Relaxed structures from a DFT study of interstitial H near the interface of SiO2 on Si(001) under 1.5% biaxial compression

They can include metastable forms and reference structures, such as a clean host or a free molecule. Learned potentials proposed many of the starting structures, and made any amorphous part.

A periodic cell (H7O69Si133, net moment 1 μB), relaxed in r2SCAN:
209
Lattice="10.7253 0 0 0 10.7253 0 0.5164 0.1638 30.357" pbc="T T T"
O 2.795 8.051 0.127
O 8.206 2.651 0.221
Si 4.374 4.014 0.601
Si 1.645 6.968 0.588
Si 3.907 9.168 0.601
Si 1.288 1.286 0.705
Si 9.02 8.932 0.749
Si 7.16 1.504 0.769
Si 9.32 3.714 0.805
Si 7.355 7.233 0.753
Si 2.796 5.291 1.829
Si 5.52 8.071 1.94
Si 2.819 0.036 1.957
Si 8.226 5.42 1.976
Si 0.119 8.067 1.977
Si 5.614 2.709 2.064
Si 8.199 10.65 2.11
Si 0.055 2.57 2.186
Si 4.189 6.631 3.249
Si 1.491 4.012 3.34
Si 4.183 1.354 3.355
Si 6.911 4.08 3.417
Si 9.594 6.676 3.399
Si 1.47 9.417 3.352
Si 6.751 9.401 3.438
Si 9.508 1.214 3.532
Si 2.861 8.014 4.629
Si 2.832 2.685 4.734
Si 5.498 5.373 4.748
Si 8.176 8.028 4.728
Si 5.465 0.027 4.809
Si 8.188 2.656 4.778
Si 0.186 5.338 4.769
Si 0.173 10.662 4.851
Si 1.499 1.34 6.149
Si 4.171 4.024 6.128
Si 9.559 3.97 6.12
Si 1.558 6.706 6.075
Si 6.841 6.713 6.135
Si 4.126 9.355 6.114
Si 6.83 1.358 6.171
Si 9.499 9.338 6.163
Si 8.172 5.287 7.441
Si 0.217 8.027 7.441
Si 0.153 2.662 7.535
Si 5.496 2.7 7.53
Si 2.839 5.368 7.51
Si 5.487 8.047 7.51
Si 2.812 10.706 7.513
Si 8.183 10.724 7.528
Si 9.798 6.421 8.62
Si 9.513 1.34 8.92
Si 4.131 1.362 8.876
Si 1.512 4.001 8.886
Si 6.849 4.029 8.911
Si 4.161 6.713 8.911
Si 1.458 9.378 8.897
Si 6.748 9.466 8.886
H 8.838 7.389 9.504
Si 5.437 0.074 10.272
Si 2.834 2.683 10.277
Si 8.167 2.686 10.304
Si 0.191 5.291 10.28
Si 5.509 5.372 10.279
Si 2.803 8.061 10.282
Si 10.85 10.716 10.281
Si 7.917 8.267 10.465
Si 1.48 1.345 11.643
Si 1.476 6.681 11.644
Si 6.764 1.39 11.683
Si 4.174 4.035 11.667
Si 9.522 4.032 11.671
Si 6.787 6.7 11.724
Si 9.483 9.424 11.683
Si 4.118 9.453 11.65
Si 10.88 2.68 13.016
Si 2.858 5.382 13.043
Si 10.775 7.963 12.968
Si 5.457 8.113 12.998
Si 8.074 10.72 13.003
Si 5.47 2.745 13.135
Si 8.195 5.377 13.065
Si 2.794 10.772 13.08
Si 9.427 1.34 14.275
Si 1.385 9.308 14.269
Si 1.535 4.001 14.394
Si 4.184 6.806 14.399
Si 6.77 9.389 14.443
Si 4.127 1.388 14.533
Si 6.851 4.118 14.506
Si 9.502 6.701 14.493
Si 10.711 10.606 15.562
Si 2.738 8.09 15.701
Si 8.218 2.675 15.751
Si 10.926 5.329 15.761
Si 5.684 5.7 15.829
Si 8.134 8.076 15.837
Si 3.002 2.925 15.93
Si 5.471 10.745 15.868
O 1.075 0.879 16.276
Si 9.946 3.625 16.988
Si 4.166 4.56 17.048
Si 7.121 1.144 17.139
Si 1.756 6.491 17.071
Si 3.896 9.516 17.108
Si 9.276 9.62 17.112
Si 0.807 1.988 17.43
O 2.323 2.583 17.448
Si 6.798 7.037 17.472
O 2.975 5.544 17.606
O 8.21 10.751 17.645
H 2.991 10.457 17.823
O 4.929 3.964 18.352
H 9.593 4.007 18.364
O 1.096 7.126 18.411
O 6.608 1.929 18.474
O 9.849 8.884 18.461
Si 5.255 8.416 18.613
O 10.99 1.194 18.733
Si 6.195 3.348 19.125
O 7.46 4.366 19.142
O 9.44 6.323 19.158
Si 10.482 7.568 19.174
Si 7.865 5.934 19.348
O 5.868 9.688 19.48
O 4.649 7.388 19.755
Si 10.703 1.23 20.319
O 5.722 3.109 20.633
O 9.121 1.163 20.709
O 10.909 7.977 20.677
O 0.585 2.608 20.862
O 7.603 6.257 20.932
O 0.678 10.627 20.935
O 4.503 0.799 20.982
Si 5.507 10.262 20.959
O 3.15 2.991 21.284
Si 4.447 7.531 21.364
Si 4.596 2.336 21.486
Si 10.769 9.293 21.601
O 6.865 10.762 21.65
O 1.423 4.917 21.741
O 2.927 7.144 21.734
Si 1.659 3.304 21.832
O 4.79 9.06 21.778
O 9.177 9.525 21.827
Si 8.435 0.236 21.86
O 5.405 6.546 22.204
Si 6.915 6.013 22.385
Si 2.232 5.995 22.628
O 6.924 4.456 22.847
O 5.107 2.478 23.02
O 0.789 9.082 23.005
O 8.654 0.9 23.311
O 1.39 2.7 23.304
O 3.378 5.151 23.398
O 7.616 6.865 23.573
Si 6.129 3.44 23.837
O 1.31 6.643 23.775
H 1.859 3.056 24.066
Si 0.655 8.044 24.229
O 9.845 7.76 24.55
O 7.126 2.507 24.693
Si 7.985 1.142 24.754
O 5.302 4.328 24.909
Si 3.85 5.02 24.928
Si 8.446 7.103 24.939
O 7.049 10.599 25.171
O 1.366 8.666 25.513
O 2.729 4.051 25.593
O 3.928 6.459 25.641
O 8.645 5.689 25.721
O 9.188 1.332 25.813
O 7.75 8.151 25.956
O 5.263 8.735 26.032
Si 6.742 9.387 26.206
H 2.852 10.551 26.293
O 0.737 2.594 26.466
Si 4.401 7.549 26.74
Si 2.1 9.382 26.755
Si 9.967 2.165 26.945
Si 2.017 3.461 26.915
Si 8.837 5.123 27.227
O 9.164 3.537 27.251
O 3.107 8.265 27.389
O 3.068 2.496 27.668
O 5.185 4.092 27.707
O 6.878 9.984 27.712
O 1.007 9.844 27.846
O 1.646 4.697 27.88
O 10.053 5.947 27.939
O 5.258 6.761 27.87
O 5.365 1.397 28.002
O 7.48 5.351 28.06
O 10.107 1.192 28.233
Si 4.525 2.736 28.314
Si 5.913 5.38 28.397
Si 6.104 0.183 28.788
Si 0.581 5.44 28.838
Si 10.811 10.621 28.911
O 9.736 9.577 29.53
O 1.354 6.634 29.599
O 5.026 10.002 29.588
H 7.597 7.16 29.677
O 7.136 0.858 29.819
O 4.415 2.995 29.91
O 10.739 4.367 29.896
O 5.704 5.261 30.008
H 2.31 2.427 30.097
O 0.946 0.352 30.197

A periodic cell (H7O69Si133, charge -1), relaxed in r2SCAN:
209
Lattice="10.7253 0 0 0 10.7253 0 0.5164 0.1638 30.357" pbc="T T T"
O 2.781 8.07 0.133
O 8.197 2.669 0.226
Si 4.366 4.034 0.621
Si 1.635 6.986 0.607
Si 3.895 9.184 0.619
Si 1.282 1.306 0.722
Si 7.151 1.525 0.787
Si 9.309 3.732 0.818
Si 7.339 7.261 0.775
Si 9.007 8.959 0.775
Si 2.786 5.311 1.848
Si 2.81 0.055 1.973
Si 8.218 5.444 1.986
Si 0.107 8.085 1.994
Si 5.5 8.091 1.967
Si 5.607 2.73 2.081
Si 8.188 10.679 2.137
Si 0.042 2.587 2.2
Si 4.166 6.652 3.282
Si 4.176 1.372 3.37
Si 1.48 4.029 3.358
Si 6.903 4.109 3.429
Si 9.584 6.694 3.419
Si 1.455 9.437 3.367
Si 6.74 9.422 3.457
Si 9.494 1.249 3.564
Si 2.827 2.705 4.75
Si 2.827 8.035 4.664
Si 8.164 8.044 4.745
Si 5.45 0.043 4.826
Si 8.181 2.707 4.807
Si 0.173 5.35 4.792
Si 5.497 5.401 4.769
Si 0.163 10.684 4.867
Si 4.168 4.045 6.143
Si 1.523 6.723 6.115
Si 4.117 9.361 6.131
Si 1.496 1.359 6.163
Si 6.82 1.389 6.168
Si 9.54 4.016 6.173
Si 6.843 6.729 6.165
Si 9.498 9.353 6.18
Si 8.176 0.041 7.519
Si 0.149 2.677 7.548
Si 5.496 2.718 7.546
Si 2.839 5.391 7.528
Si 8.191 5.374 7.531
Si 0.167 8.026 7.508
Si 5.497 8.072 7.536
Si 2.807 10.719 7.523
Si 9.525 1.338 8.932
Si 4.136 1.365 8.881
Si 1.508 4.017 8.897
Si 6.856 4.041 8.924
Si 4.174 6.723 8.93
Si 9.607 6.654 8.871
Si 1.455 9.392 8.906
Si 6.789 9.486 8.881
H 7.026 6.906 9.01
Si 7.978 7.844 10.03
Si 5.465 0.079 10.272
Si 2.816 2.671 10.283
Si 8.173 2.683 10.305
Si 0.181 5.333 10.272
Si 5.511 5.364 10.302
Si 2.801 8.059 10.285
Si 10.807 10.666 10.308
Si 9.365 9.238 11.519
Si 1.469 1.307 11.63
Si 4.142 9.442 11.641
Si 6.785 1.379 11.692
Si 4.175 4.012 11.665
Si 9.546 4.025 11.667
Si 1.491 6.671 11.66
Si 6.842 6.679 11.706
Si 10.756 7.971 12.927
Si 8.103 10.636 12.924
Si 10.892 2.655 13.008
Si 2.871 5.36 13.046
Si 5.502 8.095 12.972
Si 5.475 2.726 13.134
Si 8.207 5.357 13.069
Si 2.805 10.751 13.071
Si 9.438 1.27 14.219
Si 1.391 9.278 14.245
Si 1.543 3.982 14.393
Si 4.223 6.784 14.374
Si 6.789 9.381 14.424
Si 4.133 1.37 14.529
Si 6.867 4.088 14.499
Si 9.525 6.69 14.476
Si 10.727 10.576 15.546
Si 8.233 2.614 15.702
Si 2.759 8.06 15.671
Si 10.934 5.316 15.756
Si 5.706 5.675 15.825
Si 8.147 8.059 15.819
Si 3.012 2.909 15.928
Si 5.486 10.726 15.857
O 1.076 0.857 16.275
Si 9.941 3.597 16.949
Si 4.181 4.544 17.041
Si 7.14 1.122 17.124
Si 1.774 6.471 17.057
Si 3.907 9.491 17.084
Si 9.286 9.598 17.095
Si 0.809 1.976 17.415
O 2.325 2.565 17.447
Si 6.815 7.027 17.463
O 2.991 5.527 17.607
O 8.222 10.726 17.646
H 3.001 10.426 17.807
H 9.546 3.962 18.319
O 4.94 3.949 18.355
O 1.117 7.116 18.401
O 6.638 1.924 18.46
O 9.859 8.867 18.453
Si 5.264 8.403 18.596
O 10.996 1.196 18.732
Si 6.213 3.336 19.113
O 7.47 4.363 19.159
O 9.461 6.304 19.164
Si 10.5 7.553 19.159
Si 7.88 5.933 19.341
O 5.869 9.678 19.476
O 4.652 7.384 19.751
Si 10.711 1.227 20.313
O 5.744 3.083 20.625
O 9.131 1.163 20.714
O 10.922 7.968 20.666
O 0.597 2.597 20.875
O 7.617 6.264 20.931
Si 5.512 10.253 20.95
O 0.683 10.621 20.931
O 4.504 0.788 20.988
O 3.166 2.994 21.277
Si 4.453 7.527 21.355
Si 4.609 2.329 21.477
Si 10.772 9.284 21.586
O 6.87 10.758 21.641
O 1.434 4.913 21.741
O 2.934 7.144 21.737
Si 1.677 3.3 21.83
O 4.801 9.053 21.779
O 9.18 9.516 21.813
Si 8.44 0.229 21.853
O 5.408 6.538 22.197
Si 6.923 6.018 22.377
Si 2.237 5.995 22.627
O 6.931 4.46 22.843
O 5.114 2.479 23.014
O 0.783 9.076 22.998
O 8.656 0.882 23.311
O 1.421 2.702 23.309
O 3.381 5.153 23.404
O 7.61 6.869 23.575
Si 6.135 3.443 23.829
O 1.309 6.642 23.773
H 1.888 3.072 24.065
Si 0.652 8.044 24.224
O 9.842 7.757 24.551
O 7.136 2.513 24.681
Si 7.99 1.145 24.752
O 5.306 4.327 24.905
Si 3.857 5.026 24.932
Si 8.439 7.11 24.942
O 7.048 10.613 25.183
O 1.362 8.671 25.506
O 2.734 4.066 25.605
O 3.944 6.47 25.635
O 8.633 5.7 25.73
O 9.197 1.345 25.805
O 7.747 8.167 25.955
O 5.26 8.75 26.045
Si 6.74 9.402 26.219
H 2.836 10.553 26.309
O 0.737 2.613 26.47
Si 4.401 7.557 26.745
Si 2.085 9.38 26.761
Si 9.968 2.177 26.946
Si 2.017 3.478 26.927
O 9.158 3.546 27.248
Si 8.833 5.133 27.236
O 3.097 8.262 27.385
O 3.066 2.511 27.677
O 5.185 4.102 27.713
O 6.875 9.999 27.723
O 0.984 9.833 27.847
O 1.643 4.714 27.888
O 10.052 5.957 27.939
O 5.258 6.769 27.871
O 5.358 1.408 28.015
O 7.478 5.358 28.07
O 10.106 1.198 28.227
Si 4.522 2.749 28.33
Si 5.91 5.389 28.41
Si 6.098 0.195 28.807
Si 0.576 5.453 28.852
Si 10.808 10.631 28.92
O 1.346 6.647 29.611
O 9.728 9.604 29.551
O 5.021 10.01 29.598
H 7.578 7.195 29.696
O 7.13 0.874 29.832
O 4.411 3.015 29.921
O 10.725 4.376 29.898
O 5.695 5.276 30.016
H 2.306 2.46 30.126
O 0.966 0.375 30.179

A periodic cell (H7O69Si133, net moment 1 μB), relaxed in r2SCAN:
209
Lattice="10.7253 0 0 0 10.7253 0 0.5164 0.1638 30.357" pbc="T T T"
O 2.781 8.066 0.134
O 8.195 2.668 0.226
Si 4.363 4.032 0.611
Si 1.632 6.983 0.596
Si 3.895 9.182 0.61
Si 1.276 1.299 0.713
Si 7.149 1.522 0.778
Si 9.309 3.731 0.811
Si 7.334 7.256 0.771
Si 9.002 8.956 0.766
Si 2.783 5.309 1.84
Si 2.808 0.052 1.964
Si 8.216 5.44 1.982
Si 0.103 8.084 1.983
Si 5.496 8.088 1.962
Si 5.606 2.73 2.072
Si 8.186 10.677 2.131
Si 0.041 2.586 2.194
Si 1.478 4.027 3.349
Si 4.161 6.648 3.277
Si 4.174 1.372 3.357
Si 6.899 4.105 3.426
Si 9.582 6.694 3.41
Si 1.453 9.434 3.356
Si 6.739 9.419 3.449
Si 9.493 1.248 3.556
Si 2.825 2.702 4.739
Si 2.817 8.028 4.657
Si 8.163 8.044 4.738
Si 5.45 0.045 4.813
Si 8.176 2.699 4.804
Si 0.173 5.352 4.782
Si 5.491 5.395 4.765
Si 0.165 10.683 4.857
Si 4.163 4.038 6.135
Si 1.516 6.718 6.118
Si 4.102 9.373 6.109
Si 1.493 1.36 6.153
Si 6.815 1.381 6.169
Si 9.545 4.013 6.157
Si 6.838 6.73 6.155
Si 9.5 9.351 6.167
Si 0.149 2.679 7.54
Si 5.492 2.716 7.54
Si 2.839 5.384 7.522
Si 8.195 5.362 7.511
Si 0.154 8.026 7.506
Si 5.474 8.084 7.508
Si 2.802 10.72 7.515
Si 8.186 10.755 7.513
Si 9.519 1.347 8.923
Si 4.143 1.353 8.874
Si 1.507 4.015 8.892
Si 6.854 4.042 8.916
Si 4.173 6.724 8.921
Si 9.586 6.655 8.877
Si 1.459 9.382 8.896
Si 6.792 9.468 8.875
H 7.062 7.206 9.108
Si 8.097 7.936 10.155
Si 5.463 0.061 10.278
Si 2.826 2.671 10.276
Si 8.172 2.689 10.305
Si 10.896 5.324 10.272
Si 5.513 5.368 10.301
Si 2.803 8.058 10.285
Si 10.839 10.698 10.283
Si 1.484 1.321 11.64
Si 9.444 9.332 11.594
Si 4.135 9.436 11.648
Si 6.776 1.385 11.683
Si 4.174 4.013 11.664
Si 9.544 4.021 11.673
Si 1.492 6.663 11.65
Si 6.854 6.683 11.707
Si 10.77 7.947 12.948
Si 10.894 2.658 13.014
Si 2.869 5.359 13.046
Si 5.5 8.095 12.974
Si 8.077 10.66 12.951
Si 5.472 2.728 13.135
Si 8.208 5.35 13.077
Si 2.807 10.753 13.077
Si 9.445 1.275 14.229
Si 1.395 9.282 14.253
Si 1.545 3.982 14.399
Si 4.227 6.776 14.375
Si 6.782 9.373 14.437
Si 4.133 1.371 14.534
Si 6.863 4.086 14.506
Si 9.517 6.684 14.491
Si 10.727 10.575 15.556
Si 8.233 2.616 15.708
Si 2.763 8.055 15.669
Si 10.934 5.311 15.763
Si 5.707 5.674 15.834
Si 8.146 8.058 15.831
Si 3.012 2.907 15.935
Si 5.481 10.725 15.863
O 1.078 0.866 16.264
Si 9.943 3.592 16.958
Si 7.136 1.121 17.13
Si 4.18 4.542 17.051
Si 1.772 6.472 17.061
Si 3.901 9.489 17.087
Si 9.286 9.598 17.108
Si 0.81 1.969 17.422
O 2.326 2.562 17.449
Si 6.814 7.025 17.473
O 2.989 5.528 17.605
O 8.22 10.727 17.643
H 2.986 10.426 17.794
H 9.543 3.962 18.324
O 4.94 3.95 18.359
O 1.115 7.127 18.395
O 6.633 1.926 18.456
O 9.855 8.865 18.459
Si 5.258 8.403 18.605
O 10.993 1.177 18.726
Si 6.213 3.335 19.122
O 7.471 4.361 19.15
O 9.464 6.302 19.157
Si 10.5 7.553 19.168
Si 7.885 5.927 19.35
O 5.86 9.683 19.469
O 4.647 7.38 19.748
Si 10.716 1.219 20.314
O 5.748 3.081 20.63
O 9.136 1.16 20.712
O 10.925 7.966 20.671
O 0.609 2.596 20.85
O 7.623 6.258 20.934
O 0.691 10.615 20.93
O 4.506 0.787 20.989
Si 5.511 10.252 20.953
O 3.171 2.996 21.274
Si 4.45 7.521 21.357
Si 4.61 2.327 21.484
Si 10.778 9.283 21.595
O 6.876 10.752 21.632
O 1.433 4.909 21.738
O 2.931 7.14 21.735
Si 1.678 3.297 21.823
O 4.802 9.048 21.774
O 9.186 9.516 21.816
Si 8.443 0.228 21.854
O 5.409 6.53 22.189
Si 6.922 6.012 22.382
Si 2.235 5.99 22.628
O 6.933 4.456 22.845
O 5.116 2.476 23.02
O 0.79 9.073 23.003
O 8.653 0.886 23.309
O 1.413 2.687 23.294
O 3.382 5.15 23.402
O 7.606 6.87 23.576
Si 6.136 3.441 23.836
O 1.307 6.636 23.773
H 1.873 3.049 24.058
Si 0.651 8.037 24.228
O 9.841 7.754 24.547
O 7.136 2.511 24.689
Si 7.989 1.143 24.753
O 5.307 4.328 24.909
Si 3.856 5.023 24.932
Si 8.438 7.107 24.942
O 7.047 10.608 25.179
O 1.358 8.659 25.515
O 2.734 4.059 25.602
O 3.938 6.465 25.64
O 8.63 5.695 25.728
O 9.194 1.337 25.808
O 7.747 8.162 25.958
O 5.26 8.746 26.041
Si 6.739 9.397 26.214
H 2.829 10.553 26.303
O 0.735 2.608 26.467
Si 4.399 7.556 26.743
Si 2.085 9.377 26.761
Si 9.966 2.173 26.944
Si 2.016 3.472 26.922
Si 8.83 5.128 27.233
O 9.158 3.542 27.252
O 3.1 8.264 27.39
O 3.061 2.506 27.68
O 5.18 4.102 27.716
O 6.874 9.995 27.72
O 1.642 4.708 27.886
O 10.048 5.954 27.94
O 5.258 6.77 27.873
O 0.988 9.83 27.854
O 5.358 1.407 28.016
O 7.477 5.354 28.074
O 10.107 1.198 28.231
Si 4.518 2.747 28.326
Si 5.909 5.389 28.405
Si 6.098 0.192 28.798
Si 0.574 5.451 28.843
Si 10.804 10.627 28.916
O 9.721 9.599 29.547
O 1.344 6.645 29.606
O 5.022 10.008 29.597
H 7.574 7.187 29.694
O 7.129 0.867 29.831
O 4.406 3.011 29.921
O 10.73 4.379 29.902
O 5.693 5.277 30.016
H 2.3 2.449 30.113
O 0.949 0.363 30.192

A periodic cell (H7O69Si133, charge +1), relaxed in HSE06:
209
Lattice="10.7253 0 0 0 10.7253 0 0.5164 0.1638 30.357" pbc="T T T"
O 2.791 8.05 0.162
O 8.197 2.661 0.253
Si 4.367 4.033 0.607
Si 1.641 6.967 0.605
Si 3.904 9.166 0.62
Si 1.277 1.276 0.713
Si 7.153 1.511 0.781
Si 9.314 3.72 0.823
Si 7.348 7.244 0.79
Si 9.014 8.948 0.771
Si 2.793 5.302 1.851
Si 2.809 0.031 1.966
Si 8.22 5.426 1.995
Si 0.109 8.068 1.988
Si 5.504 8.072 1.969
Si 5.602 2.715 2.066
Si 8.193 10.667 2.133
Si 0.053 2.572 2.196
Si 4.168 6.636 3.28
Si 4.171 1.359 3.353
Si 1.484 4.016 3.35
Si 6.9 4.083 3.421
Si 9.587 6.679 3.413
Si 1.464 9.415 3.356
Si 6.746 9.407 3.444
Si 9.502 1.235 3.554
Si 2.825 2.687 4.737
Si 2.822 8.009 4.66
Si 8.166 8.033 4.729
Si 5.455 0.034 4.8
Si 8.184 2.687 4.799
Si 0.179 5.34 4.781
Si 5.487 5.365 4.751
Si 0.181 10.672 4.843
Si 4.16 4.023 6.13
Si 1.518 6.704 6.118
Si 6.844 6.694 6.125
Si 9.523 9.332 6.14
Si 4.107 9.368 6.096
Si 1.493 1.349 6.151
Si 6.815 1.368 6.152
Si 9.55 4.001 6.153
Si 8.227 0.04 7.468
Si 0.145 2.665 7.539
Si 5.507 2.712 7.523
Si 8.187 5.342 7.497
Si 2.83 5.364 7.515
Si 0.148 8.007 7.502
Si 5.43 8.008 7.467
Si 2.79 10.691 7.506
Si 7.019 9.194 8.673
Si 4.12 1.365 8.824
Si 9.518 1.339 8.933
Si 1.502 4.003 8.89
Si 6.849 4.034 8.905
Si 9.578 6.627 8.866
Si 4.15 6.696 8.928
Si 1.444 9.371 8.892
H 6.396 10.05 9.868
Si 8.235 7.952 10.223
Si 2.833 2.678 10.277
Si 8.165 2.694 10.299
Si 10.891 5.311 10.268
Si 5.512 5.361 10.282
Si 2.782 8.049 10.277
Si 10.855 10.709 10.284
Si 5.261 0.246 10.482
Si 1.484 1.336 11.638
Si 6.852 6.707 11.643
Si 9.467 9.362 11.602
Si 4.174 4.029 11.663
Si 9.533 4.025 11.67
Si 1.471 6.666 11.651
Si 4.064 9.409 11.701
Si 6.785 1.457 11.753
Si 10.887 2.669 13.005
Si 2.86 5.37 13.038
Si 8.19 5.374 13.047
Si 10.77 7.968 12.958
Si 5.51 8.098 12.958
Si 8.07 10.665 12.956
Si 2.77 10.773 13.108
Si 5.454 2.78 13.176
Si 9.44 1.29 14.221
Si 1.382 9.291 14.279
Si 1.538 3.989 14.386
Si 4.229 6.784 14.359
Si 6.773 9.378 14.432
Si 4.121 1.384 14.541
Si 6.861 4.132 14.514
Si 9.497 6.698 14.473
Si 10.708 10.592 15.562
Si 8.23 2.638 15.686
Si 10.923 5.325 15.73
Si 2.776 8.064 15.66
Si 5.696 5.702 15.841
Si 8.127 8.062 15.825
Si 2.992 2.918 15.934
Si 5.473 10.733 15.85
O 1.051 0.884 16.268
Si 9.935 3.615 16.934
Si 4.163 4.556 17.043
Si 1.757 6.484 17.036
Si 7.124 1.145 17.105
Si 3.905 9.497 17.083
Si 9.261 9.611 17.095
Si 0.792 1.989 17.427
O 2.308 2.576 17.437
Si 6.806 7.039 17.483
O 2.964 5.535 17.578
O 8.199 10.746 17.608
H 2.976 10.441 17.758
O 4.933 3.976 18.341
H 9.512 4.013 18.282
O 1.083 7.148 18.347
O 6.614 1.958 18.413
O 9.827 8.87 18.432
Si 5.253 8.421 18.615
O 10.968 1.217 18.73
Si 6.198 3.353 19.109
O 7.458 4.374 19.134
O 9.453 6.319 19.148
Si 10.485 7.571 19.149
Si 7.883 5.931 19.359
O 5.848 9.701 19.465
O 4.649 7.395 19.748
Si 10.708 1.245 20.325
O 5.728 3.085 20.607
O 10.931 7.997 20.635
O 9.134 1.182 20.729
O 0.606 2.618 20.852
O 7.628 6.248 20.938
O 0.687 10.636 20.918
O 4.502 0.795 20.982
Si 5.507 10.264 20.954
O 3.162 3 21.278
Si 4.456 7.533 21.36
Si 4.6 2.333 21.478
Si 10.778 9.3 21.577
O 6.877 10.755 21.62
O 2.943 7.134 21.73
Si 1.674 3.306 21.834
O 1.434 4.917 21.762
O 4.795 9.061 21.768
O 9.187 9.525 21.789
Si 8.441 0.231 21.855
O 5.43 6.56 22.189
Si 6.931 6.017 22.391
Si 2.247 5.999 22.639
O 6.914 4.463 22.848
O 5.119 2.475 23.004
O 0.781 9.078 22.983
O 8.647 0.86 23.319
O 1.406 2.68 23.294
O 3.391 5.159 23.409
O 7.633 6.859 23.581
Si 6.129 3.436 23.831
O 1.333 6.664 23.78
H 1.846 3.044 24.065
Si 0.661 8.059 24.221
O 9.859 7.754 24.554
O 7.136 2.508 24.671
Si 7.984 1.141 24.756
O 5.292 4.297 24.915
Si 3.856 5.015 24.937
Si 8.457 7.112 24.947
O 7.04 10.618 25.199
O 1.362 8.708 25.496
O 2.72 4.068 25.605
O 3.959 6.45 25.647
O 8.647 5.71 25.749
O 9.188 1.348 25.808
O 7.759 8.175 25.948
O 5.27 8.733 26.053
Si 6.742 9.396 26.218
H 2.847 10.565 26.33
O 0.738 2.599 26.476
Si 4.404 7.546 26.745
Si 2.094 9.384 26.758
Si 9.967 2.171 26.944
Si 2.014 3.469 26.922
Si 8.837 5.128 27.244
O 9.169 3.544 27.262
O 3.098 8.255 27.373
O 3.07 2.513 27.676
O 5.202 4.089 27.731
O 6.868 9.988 27.729
O 1.635 4.69 27.9
O 5.251 6.759 27.885
O 1 9.82 27.864
O 5.351 1.4 28.05
O 10.049 5.946 27.971
O 7.483 5.357 28.084
O 10.107 1.182 28.222
Si 4.519 2.747 28.333
Si 5.916 5.385 28.409
Si 6.102 0.182 28.808
Si 0.578 5.437 28.857
Si 10.805 10.616 28.91
O 1.358 6.62 29.627
O 9.731 9.586 29.557
O 5.039 9.998 29.624
H 7.589 7.163 29.717
O 7.134 0.854 29.844
O 4.386 3.025 29.926
O 10.74 4.378 29.931
O 5.701 5.273 30.023
H 2.328 2.417 30.124
O 0.934 0.358 30.199
